Relaxed structures from a DFT study of interstitial H in amorphous In-Ga-Zn oxide (In:Ga:Zn = 2:1:2)

They can include metastable forms and reference structures, such as a clean host or a free molecule. Learned potentials proposed many of the starting structures, and made any amorphous part.

A periodic cell (Ga14HIn28O91Zn28, charge -1), relaxed in HSE06:
162
Lattice="12.817 0 0 0 12.817 0 0 0 12.817" pbc="T T T"
O 2.206 5.944 0.113
Ga 3.279 7.469 0.088
Zn 8.419 7.936 0.11
O 2.362 9.009 0.132
In 3.493 1.727 0.222
Ga 0.706 12.71 0.163
O 5.859 8.986 0.397
O 7.028 11.82 0.647
Zn 10.677 10.945 0.665
O 7.645 6.274 0.807
O 8.863 9.666 0.774
O 11.975 9.456 0.91
O 2.317 3.322 0.957
O 11.948 12.455 0.974
O 2.164 0.41 1.166
O 12.208 2.813 1.177
Zn 11.002 7.777 1.167
O 4.149 11.123 1.306
O 9.16 1.396 1.405
O 5.242 1.796 1.364
Zn 10.99 4.407 1.375
O 12.064 6.081 1.433
Zn 5.902 7.278 1.404
Ga 5.87 10.518 1.406
Zn 11.145 1.202 1.659
Zn 3.001 5.078 1.756
O 3.968 7.097 1.792
Zn 8.273 12.438 2.011
Ga 0.993 3.006 2.116
Ga 2.91 11.971 2.32
Zn 0.106 9.635 2.587
O 9.786 11.239 2.555
Ga 5.577 2.986 2.682
O 9.811 7.919 2.662
Ga 8.885 9.569 2.736
O 7.279 3.673 2.838
O 4.497 4.482 2.78
In 8.131 5.64 2.813
O 7.037 10.118 2.782
O 1.336 11.143 2.76
O 9.898 4.216 2.972
O 1.196 8.128 3.016
O 1.308 4.687 3.082
In 0.236 6.411 3.253
O 6.475 7.059 3.292
Zn 3.107 8.266 3.291
In 8.798 2.273 3.381
O 10.716 1.196 3.584
O 7.714 0.433 3.66
O 1.257 2.037 3.652
O 4.273 9.657 3.957
O 3.259 12.558 3.997
In 4.937 5.869 4.236
In 10.767 11.979 4.22
O 5.327 2.236 4.355
In 6.281 9.081 4.365
O 12.138 10.288 4.362
Ga 0.868 11.494 4.486
Zn 12.311 1.73 4.559
Zn 10.168 7.653 4.595
O 8.911 6.1 4.739
O 8.762 9.217 4.69
In 3.412 1.643 4.805
Zn 1.142 3.817 4.848
O 11.736 6.158 4.797
O 3.35 6.972 4.802
In 10.278 4.502 5.063
Ga 7.511 12.293 5.207
O 12.568 12.766 5.208
O 8.733 2.96 5.435
Zn 6.645 3.177 5.517
O 12.127 3.413 5.452
O 6.189 11.007 5.544
In 3.88 11.077 5.47
O 6.3 5.141 5.553
O 9.294 11.88 5.652
O 2.664 3.272 5.781
O 1.755 10.703 5.846
Zn 7.554 6.689 5.993
O 6.213 8.072 6.13
O 11.019 8.252 6.399
O 3.857 0.271 6.457
In 0.092 9.515 6.511
In 9.633 9.973 6.486
O 7.362 0.675 6.606
O 1.026 7.666 6.632
In 3.151 7.562 6.792
In 12.213 6.375 6.889
O 3.92 9.609 7.137
O 11.053 1.626 7.171
In 9.031 1.688 7.227
O 10.62 4.793 7.22
H 9.732 7.523 7.198
O 11.442 10.872 7.25
Zn 12.051 12.755 7.218
O 5.771 2.98 7.269
O 3.952 5.739 7.427
In 5.537 0.932 7.518
Ga 11.867 3.285 7.477
O 0.591 4.567 7.486
O 8.847 7.219 7.51
In 6.065 9.693 7.477
In 2.701 4.097 7.686
In 5.977 5.042 7.758
Zn 2.554 0.654 7.861
O 8.184 10.047 7.968
O 0.719 0.564 8.198
O 5.774 11.675 8.321
In 8.739 5.022 8.388
O 3.263 2.327 8.561
O 8.657 2.968 8.798
O 0.721 9.711 8.81
O 2.822 7.841 8.999
In 2.869 9.983 8.966
O 12.338 6.466 9.082
O 6.225 8.339 9.095
Zn 7.676 11.615 9.056
Zn 11.606 10.267 9.172
O 8.927 0.231 9.296
In 8.339 8.297 9.311
O 2.887 12.07 9.315
O 12.125 3.301 9.37
Ga 0.368 4.822 9.521
Zn 0.952 7.83 9.51
O 5.854 1.243 9.596
O 10.366 8.891 9.577
O 5.235 4.877 9.704
O 2.209 4.972 9.726
Zn 3.846 6.279 9.829
In 4.708 2.935 9.911
Zn 7.75 1.764 9.975
O 11.72 11.98 10.025
O 9.117 6.145 10.146
In 0.916 12.539 10.068
In 4.954 12.115 10.242
In 10.986 7.23 10.562
Ga 10.185 12.735 10.636
O 4.112 10.171 10.722
O 6.839 11.191 10.797
In 5.681 8.797 11.062
O 7.838 8.819 11.297
In 12.104 2.713 11.442
O 0.103 7.777 11.356
O 10.422 1.536 11.535
O 0.168 4.594 11.489
O 4.426 7.18 11.507
O 0.706 1.181 11.601
O 3.686 3.128 11.599
Zn 2.271 4.36 11.726
O 7.469 1.908 11.866
O 1.275 11.291 11.887
O 9.607 11.576 11.925
O 4.495 0.195 12.004
Zn 8.875 5.517 12.042
Ga 8.023 10.656 12.128
O 10.157 7.021 12.434
Zn 0.581 9.407 12.377
Zn 3.21 10.678 12.414
Ga 9.058 2.278 12.613
Zn 0.317 6.239 12.615
O 9.78 3.962 12.681
Zn 6.225 0.728 12.81
